Relaxed structures from a DFT study of Ta on Si's site in Si (Fd-3m)

They can include metastable forms and reference structures, such as a clean host or a free molecule. Learned potentials proposed many of the starting structures, and made any amorphous part.

A periodic cell (Si255Ta, charge -1, net moment 2 μB), relaxed in r2SCAN:
256
Lattice="-10.8885 10.8885 10.8885 10.8885 -10.8885 10.8885 10.8885 10.8885 -10.8885" pbc="T T T"
Si 9.528 9.529 -9.528
Si 10.895 8.173 -8.167
Si 8.166 10.888 -8.166
Si 9.537 6.816 -6.806
Si 5.445 5.444 -5.443
Si 10.889 5.445 -5.444
Si 8.167 8.167 -5.444
Si 4.078 4.105 -4.061
Si 9.527 4.083 -4.083
Si 6.805 6.806 -4.083
Si 12.248 6.804 -4.083
Si 9.525 9.527 -4.083
Si 6.794 12.249 -4.093
Si 4.083 14.972 -4.082
Si 5.445 2.723 -2.722
Si 10.889 2.722 -2.721
Si 16.332 2.721 -2.723
Si 8.167 5.446 -2.72
Si 13.611 5.428 -2.738
Si 2.722 5.46 -2.706
Si 5.443 8.167 -2.721
Si 10.891 8.169 -2.72
Si 2.722 10.888 -2.722
Si 8.15 10.889 -2.738
Si 5.443 13.61 -2.723
Si 2.721 16.317 -2.706
Si 9.537 1.36 -1.35
Si 14.97 1.362 -1.36
Si 1.36 4.084 -1.361
Si 6.805 4.083 -1.36
Si 12.248 4.083 -1.362
Si 4.082 6.816 -1.35
Si 9.529 6.807 -1.359
Si 14.966 6.783 -1.383
Si 1.36 9.529 -1.36
Si 6.805 9.527 -1.362
Si 4.083 12.248 -1.36
Si 9.505 12.245 -1.383
Si 1.361 14.961 -1.35
Si 0 0 -0.002
Si 5.443 0 -0.002
Si 10.895 -0.001 0.007
Si 16.325 0 0.007
Si 2.722 2.722 -0.002
Si 8.167 2.722 0.001
Si 13.61 2.724 0.001
Si 0 5.443 0.001
Si 5.443 5.445 0.001
Si 10.891 5.446 0.003
Si 13.614 8.14 -0.026
Si 2.721 8.173 0.007
Si 8.168 8.169 0.003
Si -0.003 10.888 0.001
Si 5.446 10.889 0.001
Si 10.862 10.893 -0.026
Si 2.722 13.604 0.007
Si 0 16.332 0.001
Si 4.08 -1.358 1.36
Si 9.528 -1.362 1.363
Si 14.968 -1.363 1.364
Si 1.363 1.358 1.36
Si 6.804 1.36 1.361
Si 12.252 1.363 1.364
Si 17.692 1.362 1.363
Si -1.351 4.073 1.362
Si 4.081 4.082 1.361
Si 9.525 4.083 1.361
Si 14.971 4.086 1.361
Si 1.36 6.806 1.363
Si 6.805 6.804 1.361
Si 12.25 6.808 1.362
Si 4.084 9.53 1.364
Si 9.529 9.528 1.362
Si 1.359 12.247 1.364
Si 6.807 12.25 1.361
Si -1.362 14.973 1.361
Si 4.083 14.971 1.363
Si 1.362 17.695 1.361
Si 5.437 -2.715 2.723
Si 10.888 -2.724 2.722
Si 16.332 -2.724 2.723
Si 2.722 0 2.722
Si 8.166 0 2.722
Si 13.61 0 2.722
Si 0.006 2.715 2.723
Si 5.437 2.715 2.722
Si 10.888 2.724 2.723
Si 16.332 2.724 2.722
Si -2.707 5.428 2.722
Si 2.722 5.444 2.722
Si 8.15 5.428 2.723
Si 13.61 5.447 2.722
Si 10.862 8.14 2.727
Si -0.003 8.167 2.722
Si 5.446 8.167 2.723
Si 2.722 10.888 2.722
Si 8.169 10.888 2.722
Si -0.003 13.61 2.723
Si 5.446 13.61 2.722
Si -2.707 16.349 2.723
Si 2.722 16.333 2.722
Si 4.081 -4.082 4.084
Si 9.525 -4.083 4.084
Si 1.363 -1.358 4.085
Si 6.804 -1.36 4.084
Si 12.252 -1.363 4.08
Si 17.692 -1.362 4.082
Si -1.361 1.36 4.084
Si 4.08 1.358 4.085
Si 9.528 1.362 4.082
Si 14.968 1.363 4.081
Si -4.082 4.083 4.084
Si 1.362 4.082 4.084
Si 6.794 4.073 4.083
Si 12.249 4.086 4.084
Si -1.362 6.804 4.084
Si 4.083 6.806 4.082
Si 9.505 6.783 4.079
Si 1.359 9.53 4.08
Si 6.807 9.527 4.084
Si -1.364 12.25 4.084
Si 4.084 12.247 4.08
Si -4.062 14.993 4.079
Si 1.36 14.971 4.082
Si 12.173 9.451 4.16
Si 5.443 -5.445 5.443
Si 2.722 -2.722 5.446
Si 8.167 -2.722 5.443
Si 13.61 -2.724 5.444
Si 0 0 5.446
Si 5.443 0 5.446
Si 10.895 0 5.438
Si 16.325 -0.001 5.438
Si -2.724 2.722 5.443
Si 2.721 2.722 5.446
Si 8.165 2.721 5.444
Si 13.61 2.724 5.444
Si 0 5.445 5.443
Si 5.443 5.443 5.444
Si 10.886 5.445 5.446
Si -2.724 8.169 5.442
Si 2.722 8.173 5.438
Si 8.166 8.165 5.446
Si -0.003 10.889 5.444
Si 5.446 10.888 5.444
Si -2.723 13.612 5.446
Si 2.721 13.604 5.438
Si 13.606 8.14 5.471
Si -5.419 10.893 5.471
Si 10.862 10.884 5.471
Si 6.805 -4.083 6.805
Si 12.248 -4.083 6.807
Si 4.083 -1.361 6.808
Si 9.537 -1.36 6.795
Si 14.97 -1.362 6.805
Si 1.36 1.361 6.808
Si 6.806 1.362 6.805
Si 12.25 1.362 6.805
Si -1.362 4.083 6.805
Si 4.083 4.084 6.805
Si 9.527 4.083 6.806
Si -4.085 6.807 6.804
Si 1.361 6.816 6.795
Si 6.804 6.805 6.806
Si 12.254 6.783 6.827
Si -1.362 9.527 6.807
Si 4.083 9.529 6.805
Si 9.505 9.532 6.827
Si -4.062 12.245 6.827
Si 1.36 12.248 6.805
Si 6.805 12.25 6.807
Si 4.082 14.961 6.795
Si 8.167 -5.446 8.165
Si 5.445 -2.724 8.167
Si 10.889 -2.722 8.166
Si 2.722 0 8.17
Si 8.182 -0.001 8.151
Si -0.002 2.723 8.167
Si 5.441 2.719 8.168
Si 10.888 2.721 8.167
Si -2.724 5.446 8.165
Si 8.164 5.443 8.168
Si 2.721 5.46 8.151
Si -5.448 8.169 8.165
Si 0 8.167 8.166
Si 5.443 8.167 8.167
Si 10.886 8.165 8.166
Si -2.707 10.889 8.183
Si 2.721 10.888 8.167
Si 8.15 10.888 8.183
Si 9.525 -9.527 9.528
Si 6.805 -6.806 9.528
Si 9.527 -4.083 9.528
Si 1.361 -1.36 9.53
Si 6.827 -1.356 9.506
Si 4.082 1.36 9.53
Si 9.527 1.362 9.526
Si -4.084 4.083 9.528
Si 1.365 4.105 9.506
Si 6.803 4.081 9.529
Si -6.805 6.804 9.528
Si -1.362 6.806 9.528
Si 4.083 6.805 9.526
Si 9.527 6.805 9.528
Si -4.082 9.527 9.528
Si 1.362 9.527 9.529
Si 6.794 9.528 9.538
Si -6.806 12.25 9.525
Si 8.167 -8.167 10.889
Si 5.445 -5.444 10.887
Si 8.165 -2.724 10.887
Si 5.47 -0.004 10.863
Si -2.722 2.723 10.887
Si 2.717 2.748 10.863
Si 8.164 2.719 10.891
Si -5.446 5.445 10.889
Si -0.002 5.444 10.887
Si 5.441 5.442 10.891
Si -8.167 8.167 10.887
Si -2.724 8.167 10.889
Si 2.721 8.164 10.889
Si 8.165 8.167 10.89
Si 4.159 -1.437 12.174
Si 9.524 -1.361 12.25
Si 1.284 1.437 12.174
Si 1.36 6.803 12.25
Si 6.806 6.805 12.249
Si 6.827 -4.105 12.255
Si 6.802 1.36 12.251
Si -1.384 4.105 12.255
Si 4.082 4.081 12.251
Si -4.094 6.816 12.251
Si 5.47 -2.748 13.607
Ta 2.722 0 13.611
Si 8.163 0 13.611
Si -0.027 2.748 13.607
Si 5.47 2.748 13.615
Si 2.721 5.441 13.611
Si -2.739 5.46 13.61
Si 4.082 -4.081 14.971
Si 6.802 -1.36 14.971
Si -1.359 1.36 14.971
Si 4.159 1.437 15.048
Si -4.084 4.085 14.973
Si 1.361 4.081 14.971
Si 4.083 6.803 14.972
Si 5.441 -5.443 16.33
Si -2.721 2.719 16.33
Si 0.002 5.442 16.33
Si 2.726 2.748 16.359
Si 4.082 -1.36 17.692
Si 1.361 1.36 17.692
Si -1.36 4.081 17.692
Si 2.721 0 19.052
Si 0.002 2.719 19.053
Si 1.36 -1.361 20.413
